Crystal record: Pb2GeI6 (R-3m)

This crystal was derived from Pb2SnBr6 (R-3m; itself a constructed crystal) by replacing Sn by Ge, then replacing Br by I.

Method
rVV10: plane-wave DFT (our DFT code), gave the structure
HSE06: hybrid DFT (VASP), at the rVV10 geometry
r2SCAN+rVV10: meta-GGA DFT (our DFT code), relaxed for itself

Computing times, on virtual CPUs of a shared AMD EPYC server
Method | k-points | One run
rVV10 (our DFT code) | 6×6×1 | 42 s on 1 CPU
r2SCAN+rVV10 (our DFT code) | 6×6×1 | 30 s on 2 CPUs
MGGAC (VASP) | 6×6×1 | not given
DD-RSH-CAM (VASP) | 4×4×1 | not given
HSE06 (VASP) | 4×4×1 | not given
One run is the wall time to compute the 9-atom cell from scratch, at fixed geometry with those k-points, plus any analysis of its bands, orbitals and charges, which differs between methods. One run of DD-RSH-CAM (VASP) leaves out the run for its permittivity. Semilocal runs correct the energies, forces and stresses of HSE06 (VASP) for a coarse k-mesh, and a single run's time leaves them out.

Spin-orbit coupling is left out of the properties listed below, though the crystal holds I and Pb. The formation energy's elemental references include the I2 molecule. The HSE06 k-mesh is coarse, which can put its gap about 0.05 eV off. The geometry comes from the rVV10 functional, which tends to make lattice constants too large, by up to about 3%.

Properties
Band gap (eV): rVV10 gives 1.64, HSE06 gives 2.41, r2SCAN+rVV10 gives 2.03
Formation energy (eV/atom): rVV10 gives −0.894, r2SCAN+rVV10 gives −0.853
Volume per atom (Å³): rVV10 gives 40.54, r2SCAN+rVV10 gives 39.92
Bulk modulus (GPa): rVV10 gives 18, r2SCAN+rVV10 gives 15

In rVV10 the gap is direct; the valence edge is mainly I p; the conduction edge is mainly Ge p.

Stability
At 0 K, rVV10 finds no imaginary vibration at the zone centre.

Structure
The crystal is trigonal (R-3m). Its primitive cell in extended XYZ format, in Å:
9
Lattice="2.2431 -3.8852 -0.0001 -2.2431 -3.8852 -0.0001 0 2.5905 -20.9318" pbc="T T T"
I 0 -5.18 -16.026
I 0 0 -4.906
I 0 -5.18 -8.877
I 0 0 -12.055
I 0 -5.18 -1.701
I 0 0 -19.231
Ge 0 0 0
Pb 0 -2.59 -14.041
Pb 0 -2.59 -6.891